Relaxed crystal structures

RbBi2F7 (P-3m1), relaxed in r2SCAN:
{"group": "P-3m1", "cell": {"a": 4.06, "c": 10.839}, "sites": [["Rb", "1a", 0, 0, 0], ["Bi", "2d", "1/3", "2/3", 0.3359], ["F", "2c", 0, 0, 0.2617], ["F", "2d", "1/3", "2/3", 0.14], ["F", "2d", "1/3", "2/3", 0.6429], ["F", "1b", 0, 0, 0.5]]}

RbBi2F7 (R-3m), relaxed in r2SCAN:
{"group": "R-3m", "cell": {"a": 4.145, "c": 35.527}, "sites": [["Rb", "3a", 0, 0, 0], ["Bi", "6c", 0, 0, 0.4355], ["F", "6c", 0, 0, 0.0875], ["F", "6c", 0, 0, 0.3735], ["F", "6c", 0, 0, 0.2208], ["F", "3b", 0, 0, 0.5]]}

RbBi2F7 (Cmm2), relaxed in r2SCAN:
{"group": "Cmm2", "cell": {"a": 7.263, "b": 11.145, "c": 4.457}, "sites": [["Rb", "2a", 0, 0, 0], ["Bi", "4e", 0, 0.3087, 0.4818], ["F", "2b", 0, 0.5, 0.2612], ["F", "4e", 0, 0.2605, 0.0157], ["F", "8f", 0.1841, 0.1416, 0.4877]]}

RbBi2F7 (P1), relaxed in r2SCAN:
{"group": "P1", "cell": {"a": 4.451, "b": 6.972, "c": 6.491, "alpha": 116.39, "beta": 90.24, "gamma": 98.23}, "sites": [["Rb", "1a", 0, 0, 0], ["Bi", "1a", 0.4257, 0.6564, 0.3033], ["Bi", "1a", 0.5623, 0.28, 0.6868], ["F", "1a", 0.0962, 0.2685, 0.7718], ["F", "1a", 0.3471, 0.4422, 0.4853], ["F", "1a", 0.4664, 0.9209, 0.6631], ["F", "1a", 0.4663, 0.9829, 0.2944], ["F", "1a", 0.5841, 0.3049, 0.0419], ["F", "1a", 0.6244, 0.6276, 0.941], ["F", "1a", 0.8994, 0.7245, 0.401]]}

RbOsO3F3 (R3), relaxed in r2SCAN:
{"group": "R3", "cell": {"a": 7.278, "c": 8.887}, "sites": [["Rb", "3a", 0, 0, 0.5], ["Os", "3a", 0, 0, -0.0646], ["O", "9b", 0.1748, 0.2325, 0.0195], ["F", "9b", 0.8328, 0.7832, 0.7826]]}

RbBi2F7 (C2/m), relaxed in r2SCAN:
{"group": "C2/m", "cell": {"a": 7.431, "b": 4.257, "c": 11.473, "beta": 103.01}, "sites": [["Rb", "2a", 0, 0, 0], ["Bi", "4i", 0.2035, 0, 0.6851], ["F", "2c", 0, 0, 0.5], ["F", "4i", 0.0553, 0, 0.2622], ["F", "4i", 0.2898, 0, 0.8772], ["F", "4i", 0.4084, 0, 0.3252]]}

RbBi2F7 (C2), relaxed in r2SCAN:
{"group": "C2", "cell": {"a": 7.354, "b": 4.279, "c": 11.115, "beta": 94.99}, "sites": [["Rb", "2a", 0, 0, 0], ["Bi", "4c", 0.1141, 0.5345, 0.6806], ["F", "2b", 0, 0.7656, 0.5], ["F", "4c", 0.0206, 0.9446, 0.2618], ["F", "4c", 0.1493, 0.4993, 0.8744], ["F", "4c", 0.1954, 0.4424, 0.3337]]}

RbBi2F7 (Cmm2), relaxed in HSE06:
{"group": "Cmm2", "cell": {"a": 7.314, "b": 11.347, "c": 4.518}, "sites": [["Rb", "2a", 0, 0, 0], ["Bi", "4e", 0, 0.3066, 0.4761], ["F", "2b", 0, 0.5, 0.3013], ["F", "4e", 0, 0.2669, 0.0137], ["F", "8f", 0.185, 0.1441, 0.4805]]}

RbBi2F7 (C2), relaxed in HSE06:
{"group": "C2", "cell": {"a": 7.358, "b": 4.536, "c": 11.346, "beta": 96.03}, "sites": [["Rb", "2a", 0, 0, 0], ["Bi", "4c", 0.1022, 0.5335, 0.6892], ["F", "2b", 0, 0.6868, 0.5], ["F", "4c", 0.0422, 0.9093, 0.2644], ["F", "4c", 0.1395, 0.502, 0.8798], ["F", "4c", 0.2079, 0.4081, 0.3201]]}
